Relaxed crystal structures

CrF2 (P-1), relaxed in r2SCAN+U:
{"group": "P-1", "cell": {"a": 5.708, "b": 5.709, "c": 5.552, "alpha": 71.76, "beta": 71.56, "gamma": 84.83}, "sites": [["Cr", "2i", 0.2473, 0.9211, 0.941], ["Cr", "2i", 0.0832, 0.2485, 0.3967], ["F", "2i", 0.3336, 0.153, 0.1053], ["F", "2i", 0.316, 0.1732, 0.5995], ["F", "2i", 0.8418, 0.312, 0.2039], ["F", "2i", 0.8387, 0.3322, 0.7039]]}

Cr3F7 (P-1), relaxed in r2SCAN+U:
{"group": "P-1", "cell": {"a": 6.544, "b": 5.421, "c": 6.015, "alpha": 126.84, "beta": 60.77, "gamma": 86.77}, "sites": [["Cr", "1d", 0.5, 0, 0], ["Cr", "2i", 0.8788, 0.9961, 0.2882], ["F", "2i", 0.2153, 0.9267, 0.2247], ["F", "2i", 0.5821, 0.0548, 0.2848], ["F", "2i", 0.748, 0.5035, 0.6148], ["F", "1c", 0, 0.5, 0]]}

Cr3F7 (P-1), relaxed in r2SCAN+U:
{"group": "P-1", "cell": {"a": 6.496, "b": 7.551, "c": 5.884, "alpha": 73.43, "beta": 79.5, "gamma": 89.8}, "sites": [["Cr", "1d", 0.5, 0, 0], ["Cr", "1e", 0.5, 0.5, 0], ["Cr", "2i", 0.9619, 0.9427, 0.2515], ["Cr", "2i", 0.9615, 0.4391, 0.2538], ["F", "2i", 0.26, 0.9058, 0.2465], ["F", "2i", 0.6691, 0.9849, 0.2382], ["F", "2i", 0.2583, 0.4796, 0.2522], ["F", "2i", 0.6709, 0.4059, 0.2352], ["F", "2i", 0.0068, 0.1763, 0.3221], ["F", "2i", 0.9264, 0.6956, 0.2289], ["F", "2i", 0.4375, 0.2505, 0.0012]]}

CrF2 (P-1), relaxed in r2SCAN:
{"group": "P-1", "cell": {"a": 5.614, "b": 5.607, "c": 5.534, "alpha": 72.47, "beta": 72.36, "gamma": 85.22}, "sites": [["Cr", "2i", 0.2387, 0.923, 0.9459], ["Cr", "2i", 0.0816, 0.2402, 0.4042], ["F", "2i", 0.3362, 0.1557, 0.1095], ["F", "2i", 0.3183, 0.1731, 0.6062], ["F", "2i", 0.8408, 0.315, 0.2055], ["F", "2i", 0.8384, 0.3334, 0.7045]]}
